Relaxed structures from a DFT study of these cases:
- an O vacancy with added S near the interface of amorphous Al2O3 on amorphous InGa3Zn2O8
- an O vacancy near the interface of amorphous Al2O3 on amorphous InGa3Zn2O8

They can include metastable forms and reference structures, such as a clean host or a free molecule. Learned potentials proposed many of the starting structures, and made any amorphous part.

A periodic cell (Al52Ga30In10O158Zn20), relaxed in r2SCAN:
270
Lattice="11 0 0 0 11 0 0 0 25.3497" pbc="T T T"
O 7.851 9.333 0.223
Ga 8.319 3.877 0.27
O 0.309 9.876 0.298
In 2.542 3.838 0.408
Zn 7.499 0.28 0.625
O 5.571 7.151 0.65
Zn 3.648 0.573 0.698
Ga 9.588 9.06 0.923
Ga 5.537 5.203 0.985
O 3.68 5.417 1.137
O 8.945 5.445 1.096
Ga 3.457 7.303 1.051
O 5.828 3.159 1.189
In 10.988 6.161 1.241
O 1.522 7.683 1.211
O 9 2.776 1.593
O 3.038 2.22 1.655
Zn 10.941 2.841 1.682
O 3.334 9.978 1.728
O 0.39 0.968 1.776
Zn 1.468 9.631 1.925
O 6.261 0.314 2.148
O 8.998 10.515 2.112
O 0.772 4.443 2.299
O 9.856 7.752 2.311
Ga 6.007 2.055 2.619
Zn 8.284 6.31 2.742
O 5.979 5.471 2.827
O 3.942 7.71 2.854
Ga 10.299 0.326 3.147
O 7.26 7.903 3.099
Zn 8.725 3.508 3.319
Ga 2.817 1.953 3.441
In 7.299 9.941 3.388
Ga 5.63 7.234 3.491
Ga 3.876 9.734 3.476
O 0.387 9.783 3.598
O 4.629 2.506 3.874
O 0.94 6.7 3.891
O 7.244 2.366 3.957
Zn 4.754 4.551 3.973
Ga 10.683 8.033 3.954
O 2.919 0.27 4.09
Ga 1.233 4.778 4.053
O 9.921 1.788 4.259
O 8.706 5.132 4.26
O 5.477 9.586 4.361
O 1.694 2.877 4.522
Zn 2.772 7.083 4.47
O 3.05 5.149 4.659
O 8.606 10.583 4.92
O 3.048 8.855 5.115
Zn 1.674 10.279 5.114
Ga 8.22 1.399 5.245
O 5.214 7.069 5.32
Ga 5.433 2.357 5.593
O 9.928 7.92 5.597
O 5.876 4.184 5.679
Zn 10.692 2.788 5.789
O 0.412 4.629 5.759
Ga 4.808 8.781 6.06
O 6.578 1.041 6.155
In 7.805 4.864 6.152
O 8.703 2.768 6.507
In 2.337 3.841 6.516
Zn 4.807 5.725 6.646
Zn 10.661 6.251 6.572
O 0.526 10.335 6.589
O 3.961 2.421 6.724
In 8.896 9.383 6.65
O 4.537 10.389 7.013
O 6.865 8.971 7.101
O 0.902 2.361 7.342
O 1.226 7.109 7.32
O 9.085 5.675 7.472
Ga 0.771 8.797 7.641
Ga 6.324 10.729 7.591
Zn 1.576 0.54 7.679
O 3.365 5.128 7.72
O 6.254 5.758 7.945
O 4.227 7.956 7.958
O 8.48 0.073 8.069
Ga 4.366 1.959 8.443
O 10.056 8.929 8.436
In 7.986 2.206 8.482
Zn 2.694 6.718 8.627
O 6.057 1.275 8.719
Ga 3.841 9.743 8.666
O 1.988 9.535 8.776
O 3.125 0.726 8.911
In 6.152 7.7 8.951
Ga 0.317 2.624 9.117
Zn 8.803 5.166 9.327
O 9.634 3.159 9.446
Ga 5.65 4.722 9.414
O 5.602 9.785 9.474
O 0.135 0.767 9.575
O 7.262 3.868 9.598
O 4.443 3.288 9.724
O 1.555 3.828 9.677
Ga 9.489 10.838 9.701
O 7.941 7.298 9.944
Ga 9.688 7.873 9.912
O 10.288 6.194 10.198
Zn 1.769 10.916 10.293
O 5.118 6.198 10.367
Zn 6.236 0.31 10.544
O 2.042 6.983 10.49
O 8.182 0.963 10.556
Ga 2.93 3.212 10.78
O 9.916 9.472 10.974
In 0.919 5.33 11.157
O 2.964 9.749 11.252
O 2.257 1.609 11.44
In 8.937 2.745 11.543
O 10.932 3.431 11.937
Zn 7.91 6.705 11.873
Ga 2.293 8.179 11.858
O 2.898 4.519 12.025
O 5.202 0.905 12.069
O 8.411 4.848 12.116
Ga 4.969 6.515 12.173
O 6.248 7.829 12.222
Zn 3.47 0.178 12.459
Ga 0.895 1.607 12.75
Ga 10.036 9.245 12.858
O 10.065 1.204 12.97
O 3.542 7.408 13.031
O 0.714 8.332 12.985
O 8.61 8.116 13.119
O 7.506 2.613 13.245
O 5.583 5.12 13.316
O 0.487 5.666 13.268
O 1.78 0.088 13.491
Ga 6.303 1.25 13.468
Al 0.038 4.039 13.626
Al 7.998 4.303 13.721
Zn 3.756 4.367 13.677
Ga 6.897 8.701 13.712
O 1.247 2.84 14.058
O 6.737 10.519 14.131
Al 0.605 7.074 14.268
O 9.887 10.071 14.506
O 9.564 3.897 14.557
O 7.669 5.73 14.733
Ga 9.721 0.913 14.792
Al 3.645 7.579 14.891
O 5.829 7.698 15.002
Al 5.863 5.777 15.062
O 3.37 9.39 15.089
Al 2.005 10.558 15.139
O 5.55 1.565 15.174
O 4.078 5.848 15.188
O 1.979 6.895 15.291
O 10.311 7.375 15.399
O 3.256 3.545 15.461
Al 1.53 2.592 15.832
Al 6.535 0.235 15.941
Al 2.496 5.252 15.927
Al 8.719 6.675 15.858
O 8.297 0.583 15.973
O 2.392 1.041 16.012
Al 10.013 9.066 16.031
O 10.695 1.95 16.061
Al 4.79 2.884 16.133
O 0.846 4.348 16.087
O 8.255 8.425 16.112
O 0.744 9.745 16.111
O 5.949 4.232 16.154
Al 9.982 3.716 16.382
O 5.745 9.825 16.57
Al 6.563 8.219 16.744
Al 4.079 9.448 16.741
O 8.271 3.086 16.879
O 9.16 5.311 16.918
O 4.066 7.743 17.015
O 6.907 6.436 17.094
Al 7.394 4.605 17.19
Al 8.215 1.493 17.501
O 4.354 2.183 17.658
O 2.671 5.375 17.663
O 2.969 10.313 17.672
O 6.59 0.956 17.811
O 1.665 2.607 17.816
Al 1.245 9.699 17.819
Al 2.816 1.149 17.905
O 10.263 9.18 18.111
O 10.444 3.551 18.241
Al 2.944 7.043 18.183
Al 1.261 4.401 18.311
O 1.497 8.041 18.309
Al 0.059 1.879 18.538
O 6.842 8.486 18.5
O 0.948 0.251 18.629
O 9.459 0.956 18.593
O 0.231 5.819 18.627
Al 9.564 5.123 18.911
Al 7.328 6.806 18.925
O 7.575 4.824 18.988
Al 10.828 7.505 18.994
Al 5.331 1.595 19.069
O 9.074 6.922 19.105
Al 9.573 10.336 19.342
O 3.564 0.986 19.616
O 4.675 9.267 19.651
Al 6.417 9.72 19.721
O 3.526 6.784 19.811
O 6.145 2.864 20.129
O 1.942 4.261 20.071
O 6.035 6.412 20.11
O 8.106 10.069 20.198
O 0.555 1.926 20.277
O 5.94 0.415 20.35
Al 1.031 0.189 20.506
Al 6.256 4.654 20.491
O 9.863 4.765 20.646
Al 4.903 7.753 20.647
O 2.148 9.775 20.599
Al 3.808 10.493 20.581
O 0.24 7.54 20.732
Al 3.014 5.462 20.828
O 10.504 10.359 20.821
Al 1.4 3.049 21.248
O 4.457 4.552 21.346
O 6.381 8.71 21.356
Al 6.737 1.686 21.474
Al 0.117 5.842 21.525
Al 1.8 8.166 21.557
O 8.406 2.355 21.937
O 1.87 6.239 21.932
O 3.651 8.196 21.92
Al 7.774 9.622 21.895
O 7.297 4.856 22.012
Al 8.986 4.21 22.087
O 1.1 0.419 22.304
O 2.766 2.451 22.258
O 0.446 3.953 22.386
O 4.035 10.963 22.385
Al 4.251 3.345 22.621
Al 10.725 10.203 22.633
O 7.103 0.108 22.702
O 5.732 2.403 22.801
O 9.863 5.962 22.822
O 9.202 9.059 22.77
Al 2.597 0.816 23.035
O 0.917 8.844 23.068
O 5.105 6.391 23.297
Al 6.661 5.738 23.416
Al 4.265 7.869 23.507
Al 5.467 10.793 23.458
Al 8.794 1.731 23.563
Al 9.335 7.446 23.561
O 10.078 0.534 23.932
O 9.343 3.575 23.945
O 7.647 7.107 23.995
Al 0.117 3.952 24.076
O 5.486 9.111 24.051
O 4.137 3.452 24.391
O 2.213 0.511 24.698
Al 5.767 2.554 24.736
O 2.969 7.983 24.673
O 6.702 4.577 24.812
Al 1.15 8.373 24.804
O 5.197 0.81 24.878
O 7.579 1.912 24.852
O 0.983 5.153 24.992
O 10.353 7.687 24.993
Al 6.641 8.171 25.038
O 0.633 2.584 25.087
Al 0.51 0.727 25.259
